Relaxed structures from a DFT study of the coincidence interface of Ir(111) with N-terminated WC-type TaN(0001)

They can include metastable forms and reference structures, such as a clean host or a free molecule. Learned potentials proposed many of the starting structures, and made any amorphous part.

A slab (Ir61N52Ta39), relaxed in r2SCAN with the first 26 atoms held:
152
Lattice="10.8748 0 0 -5.4374 9.4178 0 0 0 29.7233" pbc="T T F"
Ta 4.564 0.207 22.28
Ta 7.492 0.931 22.28
Ta -0.455 1.656 22.28
Ta 2.473 2.38 22.28
Ta 5.401 3.105 22.28
Ta 8.329 3.829 22.28
Ta 0.382 4.554 22.28
Ta 3.31 5.278 22.28
Ta 6.238 6.002 22.28
Ta -1.709 6.727 22.28
Ta 1.218 7.451 22.28
Ta 4.146 8.176 22.28
Ta -3.801 8.9 22.28
N 9.165 0.448 23.723
N 1.218 1.173 23.723
N 4.146 1.897 23.723
N 7.074 2.622 23.723
N -0.873 3.346 23.723
N 2.055 4.071 23.723
N 4.983 4.795 23.723
N -2.964 5.52 23.723
N -0.036 6.244 23.723
N 2.891 6.968 23.723
N 5.819 7.693 23.723
N -2.128 8.417 23.723
N 0.8 9.142 23.723
Ir 4.582 3.353 6.948
Ir 3.21 5.698 6.936
Ir 5.924 5.706 6.936
Ir 1.843 8.036 6.948
Ir -3.606 8.067 6.948
Ir 4.56 8.052 6.936
Ir 0.475 0.991 6.952
Ir 3.221 1.001 6.956
Ir 5.924 0.974 6.956
Ir 8.642 0.971 6.961
Ir -0.873 3.346 6.957
Ir 1.864 3.356 6.961
Ir 7.288 3.356 6.952
Ir -2.25 5.712 6.961
Ir 0.493 5.691 6.952
Ir -0.888 8.064 6.956
Ir 1.851 0.22 9.118
Ir 4.564 0.207 9.138
Ir 7.283 0.181 9.123
Ir 10.02 0.195 9.122
Ir 0.493 2.566 9.106
Ir 3.227 2.574 9.123
Ir 5.932 2.55 9.118
Ir 8.643 2.553 9.106
Ir -0.881 4.919 9.106
Ir 1.847 4.937 9.122
Ir 4.569 4.918 9.133
Ir 7.264 4.907 9.122
Ir -2.255 7.283 9.123
Ir 0.472 7.269 9.118
Ir 3.204 7.265 9.133
Ir 5.92 7.273 9.133
Ir 7.299 1.697 11.334
Ir -0.842 1.764 11.311
Ir 1.907 1.831 11.334
Ir 4.606 1.782 11.322
Ir -2.258 4.111 11.311
Ir 5.919 4.084 11.349
Ir 0.482 4.164 11.311
Ir 3.21 4.176 11.317
Ir -3.633 6.467 11.317
Ir -0.95 6.511 11.334
Ir 1.808 6.513 11.349
Ir 0.471 8.801 11.322
Ir 3.241 8.813 11.317
Ir -4.908 8.859 11.349
Ir -2.258 8.873 11.322
Ir 4.564 6.485 11.363
Ir 6.112 0.584 13.543
Ir 8.802 0.861 13.475
Ir 0.65 1.09 13.472
Ir 3.464 1.359 13.543
Ir 7.287 3.156 13.472
Ir -0.873 3.346 13.461
Ir 1.879 3.549 13.475
Ir 5.726 5.446 13.546
Ir -2.425 5.628 13.475
Ir 0.32 5.793 13.472
Ir 3.084 5.999 13.546
Ir 4.883 8.011 13.546
Ir -1.32 8.096 13.543
N 4.13 1.933 15.326
N 5.046 4.802 15.301
N 2.866 6.91 15.301
N 5.782 7.744 15.301
N -2.15 8.385 15.326
N 0.839 9.138 15.326
N 9.133 0.504 15.39
N 1.156 1.11 15.381
N 7.051 2.707 15.381
N -0.873 3.346 15.444
N 2.023 4.015 15.39
N -2.9 5.52 15.39
N 0.049 6.221 15.381
Ta 4.564 0.207 16.462
Ta 7.458 0.967 16.498
Ta -0.47 1.648 16.545
Ta 2.459 2.333 16.498
Ta 5.371 3.117 16.504
Ta 8.329 3.846 16.545
Ta 0.397 4.545 16.545
Ta 3.324 5.258 16.464
Ta 6.248 6.025 16.464
Ta -1.661 6.739 16.498
Ta 1.244 7.472 16.504
Ta 4.121 8.174 16.464
Ta -3.796 8.868 16.504
N 9.162 0.448 17.99
N 1.22 1.159 17.995
N 4.132 1.887 17.976
N 7.062 2.627 17.995
N -0.873 3.346 18.02
N 2.057 4.067 17.99
N 4.978 4.802 17.963
N -2.962 5.523 17.99
N -0.026 6.252 17.995
N 2.899 6.969 17.963
N 5.816 7.686 17.963
N -2.112 8.41 17.976
N 0.798 9.159 17.976
Ta 4.564 0.207 19.376
Ta 7.487 0.933 19.385
Ta -0.455 1.651 19.398
Ta 2.474 2.375 19.385
Ta 5.396 3.106 19.38
Ta 8.325 3.832 19.398
Ta 0.386 4.555 19.398
Ta 3.312 5.279 19.376
Ta 6.236 6.004 19.376
Ta -1.706 6.73 19.385
Ta 1.222 7.455 19.38
Ta 4.146 8.173 19.376
Ta -3.799 8.896 19.38
N 9.162 0.444 20.768
N 1.221 1.167 20.77
N 4.147 1.896 20.764
N 7.068 2.622 20.77
N -0.873 3.346 20.776
N 2.061 4.07 20.768
N 4.982 4.798 20.762
N -2.966 5.525 20.768
N -0.033 6.249 20.77
N 2.894 6.968 20.762
N 5.818 7.691 20.762
N -2.127 8.419 20.764
N 0.798 9.141 20.764

A slab (Ir62N52Ta39), relaxed in r2SCAN with the first 26 atoms held:
153
Lattice="10.8748 0 0 -5.4374 9.4178 0 0 0 29.7233" pbc="T T F"
Ta 9.202 0.483 22.28
Ta 1.255 1.207 22.28
Ta 4.183 1.932 22.28
Ta 7.11 2.656 22.28
Ta -0.837 3.381 22.28
Ta 2.091 4.105 22.28
Ta 5.019 4.83 22.28
Ta -2.928 5.554 22.28
Ta 0 6.279 22.28
Ta 2.928 7.003 22.28
Ta 5.856 7.727 22.28
Ta -2.091 8.452 22.28
Ta 0.837 9.176 22.28
N 4.601 0.241 23.723
N 7.529 0.966 23.723
N -0.418 1.69 23.723
N 2.51 2.415 23.723
N 5.437 3.139 23.723
N 8.365 3.864 23.723
N 0.418 4.588 23.723
N 3.346 5.313 23.723
N 6.274 6.037 23.723
N -1.673 6.762 23.723
N 1.255 7.486 23.723
N 4.183 8.21 23.723
N -3.764 8.935 23.723
Ir -0.119 1.476 6.917
Ir 2.615 1.47 6.91
Ir 5.33 1.477 6.914
Ir 8.044 1.484 6.916
Ir -1.496 3.833 6.941
Ir 1.25 3.821 6.935
Ir 3.964 3.821 6.914
Ir 6.673 3.835 6.912
Ir -2.85 6.187 6.944
Ir 2.602 6.166 6.923
Ir 5.316 6.178 6.916
Ir -4.19 8.544 6.915
Ir 1.259 8.53 6.916
Ir 3.973 8.534 6.918
Ir -1.459 8.55 6.934
Ir -0.11 6.184 6.963
Ir 1.245 0.698 9.08
Ir 3.974 0.698 9.099
Ir 6.683 0.682 9.088
Ir 9.398 0.687 9.081
Ir -0.13 3.048 9.087
Ir 2.601 3.049 9.094
Ir 5.31 3.034 9.105
Ir 8.014 3.041 9.106
Ir -1.489 5.406 9.104
Ir 1.249 5.388 9.112
Ir 3.97 5.378 9.104
Ir 6.671 5.394 9.109
Ir 2.62 7.737 9.084
Ir 5.335 7.746 9.087
Ir -2.825 7.765 9.091
Ir -0.099 7.766 9.103
Ir 6.645 2.235 11.304
Ir 1.214 2.291 11.293
Ir 3.935 2.266 11.297
Ir 9.356 2.257 11.295
Ir -0.158 4.61 11.293
Ir 2.616 4.597 11.333
Ir 5.323 4.567 11.346
Ir 8.001 4.611 11.322
Ir 1.283 6.939 11.3
Ir 4.016 6.922 11.303
Ir -1.455 7.011 11.296
Ir 6.723 6.984 11.301
Ir -0.096 9.343 11.319
Ir 2.607 9.279 11.29
Ir 5.331 9.327 11.292
Ir -2.808 9.372 11.3
Ir 7.964 1.332 13.435
Ir -0.091 6.203 13.403
Ir -0.213 1.52 13.45
Ir 2.509 1.641 13.458
Ir 6.397 3.539 13.51
Ir -1.749 3.825 13.515
Ir 1.062 3.902 13.523
Ir 2.803 6.021 13.501
Ir 5.546 6.156 13.484
Ir 1.329 8.363 13.519
Ir 4.038 8.453 13.452
Ir -4.106 8.645 13.463
Ir -1.364 8.843 13.52
Ir -2.647 6.395 13.555
N 5.473 3.154 15.243
N 4.554 0.219 15.297
N 2.538 2.343 15.31
N 0.47 4.526 15.347
N 3.324 5.359 15.316
N -1.751 6.72 15.344
N 7.586 1.012 15.368
N -0.378 1.651 15.427
N 8.456 3.873 15.39
N 6.212 6.082 15.366
N 1.253 7.56 15.355
N 4.15 8.262 15.424
N -3.815 8.887 15.418
Ta 4.219 1.935 16.438
Ta 1.283 1.19 16.528
Ta 7.116 2.687 16.479
Ta -0.804 3.379 16.532
Ta 2.122 4.094 16.476
Ta 5.008 4.82 16.464
Ta -2.946 5.548 16.519
Ta -0.001 6.275 16.479
Ta 2.902 7.006 16.508
Ta 5.827 7.723 16.549
Ta -2.084 8.435 16.501
Ta 0.819 9.205 16.472
Ta 9.201 0.504 16.555
N 4.614 0.244 17.963
N 7.526 0.98 17.986
N -0.412 1.695 18.014
N 2.524 2.414 17.967
N 5.443 3.149 17.954
N 8.364 3.876 17.996
N 0.423 4.591 17.973
N 3.34 5.305 17.97
N 6.266 6.04 17.991
N -1.666 6.759 17.973
N 1.245 7.482 17.971
N 4.171 8.21 18.012
N -3.754 8.933 18.005
Ta 9.199 0.486 19.401
Ta 1.264 1.209 19.393
Ta 4.188 1.934 19.362
Ta 7.108 2.662 19.379
Ta -0.834 3.384 19.395
Ta 2.096 4.105 19.375
Ta 5.017 4.829 19.372
Ta -2.929 5.555 19.39
Ta 0.002 6.28 19.378
Ta 2.923 7.001 19.386
Ta 5.854 7.726 19.4
Ta -2.085 8.454 19.384
Ta 0.835 9.18 19.376
N 4.603 0.247 20.76
N 7.523 0.97 20.768
N -0.414 1.692 20.775
N 2.519 2.417 20.761
N 5.435 3.14 20.757
N 8.363 3.864 20.769
N 0.424 4.59 20.766
N 3.347 5.31 20.762
N 6.27 6.032 20.769
N -1.67 6.763 20.767
N 1.252 7.489 20.764
N 4.178 8.209 20.775
N -3.76 8.934 20.772

A slab (Ir62N52Ta39), relaxed in r2SCAN with the first 26 atoms held:
153
Lattice="10.8748 0 0 -5.4374 9.4178 0 0 0 29.7233" pbc="T T F"
Ta 9.202 0.483 22.28
Ta 1.255 1.207 22.28
Ta 4.183 1.932 22.28
Ta 7.11 2.656 22.28
Ta -0.837 3.381 22.28
Ta 2.091 4.105 22.28
Ta 5.019 4.83 22.28
Ta -2.928 5.554 22.28
Ta 0 6.279 22.28
Ta 2.928 7.003 22.28
Ta 5.856 7.727 22.28
Ta -2.091 8.452 22.28
Ta 0.837 9.176 22.28
N 4.601 0.241 23.723
N 7.529 0.966 23.723
N -0.418 1.69 23.723
N 2.51 2.415 23.723
N 5.437 3.139 23.723
N 8.365 3.864 23.723
N 0.418 4.588 23.723
N 3.346 5.313 23.723
N 6.274 6.037 23.723
N -1.673 6.762 23.723
N 1.255 7.486 23.723
N 4.183 8.21 23.723
N -3.764 8.935 23.723
Ir 0.194 1.649 6.909
Ir 2.927 1.648 6.909
Ir 5.652 1.659 6.912
Ir 8.364 1.663 6.908
Ir -1.162 4.02 6.919
Ir 1.554 4.004 6.905
Ir 4.286 3.994 6.919
Ir 6.999 4.014 6.909
Ir 2.926 6.339 6.934
Ir 5.65 6.349 6.931
Ir -2.52 6.37 6.929
Ir 0.225 6.376 6.931
Ir -3.87 8.719 6.915
Ir -1.14 8.738 6.933
Ir 1.579 8.73 6.925
Ir 4.285 8.722 6.928
Ir 1.557 0.874 9.076
Ir 4.288 0.901 9.103
Ir 7.009 0.883 9.101
Ir 9.71 0.863 9.088
Ir 0.187 3.22 9.079
Ir 2.911 3.225 9.085
Ir 5.647 3.232 9.102
Ir 8.363 3.23 9.097
Ir -1.148 5.587 9.084
Ir 1.562 5.557 9.095
Ir 4.29 5.557 9.102
Ir 7.024 5.576 9.1
Ir 0.219 7.947 9.092
Ir 2.93 7.913 9.089
Ir 5.65 7.926 9.079
Ir -2.505 7.952 9.083
Ir 8.355 0.025 11.292
Ir 0.189 0.067 11.295
Ir 2.929 0.133 11.298
Ir 5.658 0.124 11.294
Ir -1.198 2.417 11.305
Ir 1.506 2.464 11.299
Ir 4.262 2.486 11.296
Ir 6.993 2.467 11.329
Ir -2.472 4.815 11.298
Ir 0.182 4.782 11.287
Ir 2.925 4.771 11.311
Ir 5.682 4.791 11.313
Ir 1.587 7.107 11.287
Ir 4.317 7.088 11.304
Ir -3.835 7.162 11.299
Ir -1.127 7.197 11.283
Ir 0.204 6.33 13.412
Ir 8.173 1.439 13.473
Ir 0.047 1.638 13.455
Ir 2.795 1.806 13.45
Ir 5.493 2.206 13.536
Ir 1.28 4.003 13.506
Ir 7.487 4.004 13.548
Ir 3.064 6.134 13.508
Ir 5.804 6.301 13.454
Ir -2.367 6.513 13.476
Ir 1.582 8.479 13.514
Ir 4.283 8.582 13.459
Ir -3.84 8.778 13.453
Ir -1.054 9.014 13.482
N 5.406 3.12 15.311
N 8.372 3.845 15.316
N 0.432 4.524 15.264
N 3.369 5.345 15.308
N 1.277 7.551 15.315
N 4.603 0.127 15.387
N 7.615 0.991 15.368
N -0.365 1.733 15.388
N 2.538 2.352 15.355
N 6.167 6.059 15.383
N -1.743 6.725 15.366
N 4.199 8.26 15.418
N -3.774 8.897 15.434
Ta 9.229 0.508 16.535
Ta 1.273 1.19 16.525
Ta 4.201 1.889 16.482
Ta 7.09 2.655 16.498
Ta -0.841 3.409 16.489
Ta 2.102 4.105 16.45
Ta 4.991 4.794 16.494
Ta -2.967 5.525 16.48
Ta 0.007 6.262 16.457
Ta 2.918 7 16.495
Ta 5.837 7.721 16.55
Ta -2.088 8.411 16.535
Ta 0.862 9.177 16.516
N 0.421 4.592 17.945
N 4.613 0.226 17.996
N 7.537 0.967 17.992
N -0.413 1.693 17.997
N 2.517 2.4 17.975
N 5.432 3.117 17.98
N 8.352 3.871 17.975
N 3.336 5.297 17.967
N 6.266 6.024 17.994
N -1.67 6.745 17.977
N 1.255 7.476 17.965
N 4.18 8.205 18.007
N -3.76 8.926 18.016
Ta 9.203 0.482 19.396
Ta 1.258 1.205 19.392
Ta 4.185 1.923 19.382
Ta 7.109 2.652 19.382
Ta -0.837 3.381 19.375
Ta 2.091 4.099 19.369
Ta 5.015 4.819 19.379
Ta -2.93 5.545 19.381
Ta 0.001 6.271 19.37
Ta 2.925 6.994 19.383
Ta 5.855 7.718 19.4
Ta -2.087 8.443 19.394
Ta 0.839 9.17 19.387
N 4.603 0.238 20.769
N 7.528 0.965 20.77
N -0.417 1.695 20.77
N 2.512 2.415 20.765
N 5.436 3.135 20.765
N 8.367 3.86 20.764
N 0.42 4.586 20.758
N 3.343 5.305 20.761
N 6.272 6.026 20.769
N -1.671 6.751 20.766
N 1.254 7.478 20.764
N 4.179 8.206 20.773
N -3.762 8.931 20.775

A slab (Ir61N52Ta39), relaxed in r2SCAN with the first 26 atoms held:
152
Lattice="10.8748 0 0 -5.4374 9.4178 0 0 0 29.7233" pbc="T T F"
Ta 4.639 0.221 22.28
Ta 7.567 0.945 22.28
Ta -0.38 1.67 22.28
Ta 2.548 2.394 22.28
Ta 5.475 3.118 22.28
Ta 8.403 3.843 22.28
Ta 0.456 4.567 22.28
Ta 3.384 5.292 22.28
Ta 6.312 6.016 22.28
Ta -1.635 6.741 22.28
Ta 1.293 7.465 22.28
Ta 4.221 8.19 22.28
Ta -3.726 8.914 22.28
N 9.24 0.462 23.723
N 1.293 1.187 23.723
N 4.221 1.911 23.723
N 7.148 2.635 23.723
N -0.799 3.36 23.723
N 2.129 4.084 23.723
N 5.057 4.809 23.723
N -2.89 5.533 23.723
N 0.038 6.258 23.723
N 2.966 6.982 23.723
N 5.894 7.707 23.723
N -2.053 8.431 23.723
N 0.875 9.156 23.723
Ir 1.51 0.891 6.994
Ir 4.233 0.877 6.962
Ir 6.94 0.882 6.96
Ir 9.639 0.888 6.987
Ir 0.125 3.246 6.986
Ir 2.86 3.227 6.966
Ir 5.575 3.227 6.968
Ir 8.284 3.245 6.967
Ir -1.237 5.588 6.981
Ir 1.503 5.572 6.989
Ir 4.207 5.575 6.963
Ir 6.927 5.583 6.963
Ir -2.569 7.944 6.977
Ir 2.869 7.938 6.958
Ir 5.569 7.932 6.983
Ir 0.153 7.95 6.982
Ir 0.137 0.105 9.125
Ir 2.868 0.102 9.128
Ir 8.29 0.08 9.14
Ir 1.488 2.463 9.148
Ir 1.505 7.148 9.146
Ir 4.221 7.145 9.135
Ir -3.936 7.159 9.128
Ir -1.206 7.165 9.139
Ir 5.592 0.09 9.155
Ir 4.221 2.449 9.15
Ir 6.925 2.445 9.152
Ir -1.24 2.462 9.151
Ir -2.595 4.809 9.153
Ir 0.132 4.818 9.159
Ir 2.852 4.795 9.155
Ir 5.573 4.79 9.15
Ir 0.091 1.69 11.343
Ir 5.592 6.335 11.342
Ir -2.542 6.422 11.35
Ir 0.154 6.379 11.341
Ir 4.236 8.697 11.323
Ir -3.927 8.754 11.319
Ir -1.187 8.766 11.344
Ir 8.255 1.649 11.353
Ir 2.85 1.687 11.351
Ir 5.588 1.651 11.366
Ir 1.46 4.032 11.374
Ir 4.195 3.989 11.365
Ir 6.914 4.014 11.359
Ir -1.272 4.073 11.384
Ir 2.863 6.331 11.363
Ir 1.512 8.666 11.38
Ir 9.587 0.789 13.488
Ir 1.436 0.939 13.476
Ir 4.218 1.075 13.524
Ir -0.094 3.255 13.525
Ir 2.659 3.317 13.547
Ir 4.419 5.395 13.538
Ir 7.138 5.626 13.548
Ir -0.981 5.892 13.538
Ir 3.004 7.759 13.502
Ir 5.661 7.912 13.474
Ir -2.502 8.084 13.467
Ir 6.88 0.625 13.572
Ir 7.998 3.082 13.552
N 4.262 1.915 15.32
N 7.155 2.674 15.316
N 2.161 4.047 15.325
N 5.035 4.798 15.327
N 0.01 6.252 15.253
N 2.93 7.056 15.338
N 0.906 9.199 15.297
N 9.298 0.498 15.432
N 1.312 1.147 15.44
N -0.711 3.297 15.399
N -2.934 5.531 15.368
N 5.867 7.761 15.439
N -2.113 8.391 15.386
Ta 1.25 7.472 16.446
Ta 4.643 0.212 16.465
Ta 7.561 0.965 16.498
Ta 2.585 2.393 16.503
Ta 5.486 3.124 16.497
Ta 8.419 3.833 16.505
Ta 0.475 4.59 16.46
Ta 3.374 5.318 16.47
Ta 6.283 6.002 16.507
Ta -1.633 6.709 16.487
Ta 4.197 8.191 16.543
Ta -0.364 1.672 16.57
Ta -3.719 8.902 16.563
N 9.228 0.461 18.014
N 1.307 1.187 18.019
N 4.226 1.912 17.974
N 7.15 2.635 17.978
N -0.796 3.356 18
N 2.139 4.097 17.964
N 5.059 4.816 17.977
N -2.887 5.515 17.984
N 0.036 6.249 17.955
N 2.956 6.982 17.977
N 5.888 7.698 18.014
N -2.05 8.42 17.992
N 0.859 9.155 17.959
Ta 4.64 0.218 19.376
Ta 7.561 0.943 19.387
Ta -0.379 1.671 19.407
Ta 2.553 2.396 19.387
Ta 5.476 3.118 19.38
Ta 8.405 3.841 19.389
Ta 0.458 4.568 19.372
Ta 3.382 5.292 19.376
Ta 6.311 6.012 19.391
Ta -1.633 6.735 19.38
Ta 1.288 7.464 19.365
Ta 4.213 8.186 19.398
Ta -3.722 8.91 19.405
N 9.234 0.462 20.776
N 1.299 1.188 20.778
N 4.224 1.909 20.765
N 7.146 2.634 20.768
N -0.795 3.366 20.77
N 2.129 4.087 20.762
N 5.054 4.807 20.766
N -2.888 5.533 20.769
N 0.041 6.257 20.758
N 2.956 6.978 20.764
N 5.892 7.703 20.776
N -2.047 8.427 20.769
N 0.872 9.151 20.761

A slab (Ir61N52Ta39), relaxed in r2SCAN with the first 26 atoms held:
152
Lattice="10.8748 0 0 -5.4374 9.4178 0 0 0 29.7233" pbc="T T F"
Ta 9.202 0.483 22.28
Ta 1.255 1.207 22.28
Ta 4.183 1.932 22.28
Ta 7.11 2.656 22.28
Ta -0.837 3.381 22.28
Ta 2.091 4.105 22.28
Ta 5.019 4.83 22.28
Ta -2.928 5.554 22.28
Ta 0 6.279 22.28
Ta 2.928 7.003 22.28
Ta 5.856 7.727 22.28
Ta -2.091 8.452 22.28
Ta 0.837 9.176 22.28
N 4.601 0.241 23.723
N 7.529 0.966 23.723
N -0.418 1.69 23.723
N 2.51 2.415 23.723
N 5.437 3.139 23.723
N 8.365 3.864 23.723
N 0.418 4.588 23.723
N 3.346 5.313 23.723
N 6.274 6.037 23.723
N -1.673 6.762 23.723
N 1.255 7.486 23.723
N 4.183 8.21 23.723
N -3.764 8.935 23.723
Ir 2.564 1.144 6.936
Ir 5.273 1.15 6.94
Ir 1.193 3.489 6.946
Ir 3.909 3.498 6.94
Ir 2.549 5.841 6.944
Ir 1.213 8.201 6.941
Ir -0.155 1.139 6.96
Ir 7.981 1.15 6.97
Ir -1.542 3.508 6.966
Ir 6.616 3.51 6.951
Ir -2.883 5.848 6.989
Ir -0.16 5.833 6.962
Ir 5.265 5.853 6.96
Ir -4.226 8.223 6.967
Ir -1.502 8.221 6.968
Ir 3.921 8.208 6.961
Ir 6.618 0.341 9.116
Ir 1.204 0.386 9.125
Ir 3.918 0.364 9.137
Ir 9.348 0.365 9.119
Ir -0.172 2.718 9.12
Ir 2.554 2.725 9.136
Ir 5.253 2.712 9.128
Ir 7.965 2.722 9.125
Ir 1.201 5.05 9.128
Ir 3.926 5.061 9.122
Ir 6.623 5.077 9.145
Ir -2.859 7.437 9.126
Ir -0.148 7.412 9.114
Ir 2.569 7.411 9.118
Ir 5.295 7.43 9.122
Ir -1.52 5.068 9.154
Ir 6.572 1.895 11.321
Ir 1.181 1.976 11.341
Ir 9.297 1.957 11.322
Ir -0.171 4.262 11.344
Ir 2.58 4.302 11.319
Ir 7.954 4.295 11.347
Ir -1.492 6.639 11.324
Ir 1.21 6.583 11.332
Ir 3.978 6.629 11.324
Ir 6.698 6.685 11.339
Ir -0.175 8.943 11.336
Ir -2.871 9.033 11.337
Ir 2.548 8.967 11.318
Ir 5.284 9.037 11.322
Ir 3.879 1.93 11.375
Ir 5.271 4.279 11.357
Ir 5.103 0.884 13.533
Ir 7.859 1.082 13.464
Ir -0.287 1.284 13.454
Ir 2.431 1.437 13.514
Ir 6.297 3.289 13.528
Ir -1.8 3.568 13.548
Ir 2.77 5.797 13.489
Ir 5.568 5.895 13.532
Ir 1.238 8.012 13.479
Ir 3.998 8.222 13.463
Ir -4.14 8.394 13.494
Ir 0.064 5.543 13.556
Ir -2.581 6.189 13.577
N 4.584 0.222 15.32
N 2.506 2.395 15.257
N 5.47 3.155 15.328
N 0.426 4.648 15.3
N 3.291 5.323 15.317
N -1.783 6.776 15.314
N 7.601 0.988 15.424
N -0.402 1.646 15.393
N 8.417 3.845 15.39
N 6.231 6.023 15.389
N 1.239 7.546 15.399
N 4.134 8.218 15.438
N -3.771 8.843 15.383
Ta 2.073 4.08 16.445
Ta 1.29 1.178 16.483
Ta 4.194 1.94 16.457
Ta 7.118 2.672 16.52
Ta -0.8 3.38 16.482
Ta 4.986 4.826 16.495
Ta -2.942 5.542 16.512
Ta -0.038 6.297 16.472
Ta 2.898 6.998 16.529
Ta 5.83 7.711 16.534
Ta -2.077 8.452 16.506
Ta 0.83 9.212 16.511
Ta 9.219 0.483 16.566
N 4.614 0.249 17.981
N 7.528 0.976 18.01
N -0.405 1.689 17.994
N 2.516 2.405 17.952
N 5.431 3.148 17.978
N 8.366 3.866 17.992
N 0.416 4.584 17.958
N 3.334 5.303 17.971
N 6.263 6.04 17.994
N -1.676 6.759 17.973
N 1.244 7.486 17.991
N 4.177 8.207 18.019
N -3.759 8.934 17.992
Ta 9.203 0.485 19.404
Ta 1.262 1.208 19.38
Ta 4.183 1.933 19.37
Ta 7.109 2.66 19.393
Ta -0.833 3.382 19.382
Ta 2.089 4.102 19.363
Ta 5.013 4.827 19.382
Ta -2.929 5.553 19.389
Ta -0.003 6.276 19.378
Ta 2.92 6.997 19.392
Ta 5.854 7.726 19.398
Ta -2.09 8.455 19.383
Ta 0.834 9.18 19.39
N 4.598 0.246 20.765
N 7.526 0.968 20.775
N -0.411 1.694 20.77
N 2.512 2.418 20.758
N 5.432 3.139 20.765
N 8.369 3.864 20.769
N 0.421 4.588 20.76
N 3.34 5.305 20.764
N 6.271 6.032 20.77
N -1.672 6.762 20.765
N 1.249 7.484 20.769
N 4.18 8.207 20.776
N -3.761 8.937 20.769

A slab (Ir62N52Ta39), relaxed in r2SCAN with the first 26 atoms held:
153
Lattice="10.8748 0 0 -5.4374 9.4178 0 0 0 29.7233" pbc="T T F"
Ta 9.202 0.483 22.28
Ta 1.255 1.207 22.28
Ta 4.183 1.932 22.28
Ta 7.11 2.656 22.28
Ta -0.837 3.381 22.28
Ta 2.091 4.105 22.28
Ta 5.019 4.83 22.28
Ta -2.928 5.554 22.28
Ta 0 6.279 22.28
Ta 2.928 7.003 22.28
Ta 5.856 7.727 22.28
Ta -2.091 8.452 22.28
Ta 0.837 9.176 22.28
N 4.601 0.241 23.723
N 7.529 0.966 23.723
N -0.418 1.69 23.723
N 2.51 2.415 23.723
N 5.437 3.139 23.723
N 8.365 3.864 23.723
N 0.418 4.588 23.723
N 3.346 5.313 23.723
N 6.274 6.037 23.723
N -1.673 6.762 23.723
N 1.255 7.486 23.723
N 4.183 8.21 23.723
N -3.764 8.935 23.723
Ir -0.288 1.305 6.942
Ir 2.433 1.302 6.921
Ir 5.145 1.305 6.923
Ir 7.85 1.305 6.947
Ir 1.066 3.652 6.931
Ir 3.782 3.653 6.927
Ir 6.487 3.665 6.931
Ir -3.03 6.012 6.949
Ir -0.292 5.995 6.946
Ir 2.423 5.998 6.925
Ir 5.137 6.011 6.924
Ir -4.369 8.378 6.924
Ir -1.644 8.375 6.945
Ir 1.079 8.357 6.922
Ir 3.788 8.365 6.928
Ir -1.67 3.667 6.955
Ir 1.07 0.531 9.097
Ir 3.786 0.513 9.112
Ir 6.494 0.496 9.098
Ir 9.219 0.517 9.09
Ir -0.306 2.883 9.105
Ir 2.428 2.875 9.114
Ir 5.125 2.864 9.112
Ir 7.837 2.877 9.113
Ir -1.667 5.239 9.116
Ir 1.069 5.219 9.11
Ir 3.792 5.212 9.109
Ir 6.491 5.231 9.118
Ir -3.006 7.593 9.104
Ir -0.287 7.576 9.093
Ir 2.439 7.565 9.095
Ir 5.158 7.583 9.095
Ir 6.459 2.037 11.305
Ir 1.046 2.127 11.309
Ir 3.772 2.072 11.344
Ir 9.177 2.091 11.305
Ir 2.443 4.438 11.325
Ir 5.142 4.418 11.33
Ir 7.817 4.444 11.336
Ir -0.332 4.452 11.309
Ir -1.645 6.821 11.304
Ir 1.095 6.767 11.309
Ir 3.843 6.773 11.304
Ir 6.548 6.824 11.321
Ir -0.3 9.116 11.31
Ir 2.435 9.118 11.298
Ir -3.001 9.186 11.326
Ir 5.158 9.18 11.302
Ir 5.015 1.023 13.537
Ir 7.788 1.204 13.452
Ir -0.356 1.392 13.455
Ir 2.357 1.517 13.489
Ir 6.236 3.435 13.49
Ir -1.87 3.687 13.507
Ir 0.944 3.777 13.504
Ir 2.648 5.894 13.484
Ir 5.37 6.01 13.515
Ir -0.299 6.055 13.452
Ir -2.85 6.267 13.543
Ir 1.17 8.203 13.499
Ir 3.885 8.344 13.456
Ir -4.275 8.493 13.486
N -1.744 6.76 15.228
N 4.567 0.256 15.31
N 2.514 2.346 15.316
N 5.475 3.178 15.319
N 0.444 4.505 15.334
N 3.278 5.342 15.315
N 6.214 6.044 15.341
N 7.592 1.009 15.42
N -0.41 1.627 15.426
N 8.434 3.846 15.395
N 1.236 7.56 15.384
N 4.105 8.243 15.427
N -3.763 8.858 15.369
Ta 1.28 1.164 16.504
Ta 4.202 1.949 16.47
Ta 7.116 2.685 16.517
Ta -0.815 3.369 16.529
Ta 2.098 4.085 16.479
Ta 4.993 4.84 16.482
Ta -2.932 5.558 16.485
Ta -0.021 6.268 16.466
Ta 2.886 6.99 16.518
Ta 5.823 7.718 16.516
Ta -2.072 8.433 16.483
Ta 0.812 9.211 16.491
Ta 9.205 0.488 16.576
N -1.674 6.752 17.946
N 4.612 0.244 17.972
N 7.522 0.976 18.008
N -0.411 1.685 18.014
N 2.521 2.405 17.968
N 5.436 3.153 17.977
N 8.362 3.876 17.996
N 0.417 4.586 17.97
N 3.33 5.305 17.976
N 6.261 6.043 17.975
N 1.235 7.477 17.981
N 4.172 8.205 18.014
N -3.761 8.929 17.987
Ta 9.198 0.482 19.408
Ta 1.26 1.204 19.388
Ta 4.183 1.931 19.373
Ta 7.105 2.662 19.391
Ta -0.836 3.382 19.393
Ta 2.09 4.101 19.375
Ta 5.013 4.83 19.377
Ta -2.932 5.555 19.379
Ta -0.004 6.276 19.374
Ta 2.918 6.997 19.39
Ta 5.852 7.725 19.391
Ta -2.091 8.451 19.373
Ta 0.831 9.177 19.385
N 4.597 0.242 20.762
N 7.522 0.968 20.774
N -0.414 1.69 20.775
N 2.513 2.415 20.763
N 5.431 3.14 20.764
N 8.363 3.867 20.769
N 0.42 4.589 20.765
N 3.343 5.308 20.764
N 6.271 6.033 20.766
N -1.674 6.762 20.761
N 1.247 7.484 20.766
N 4.179 8.205 20.775
N -3.761 8.931 20.767
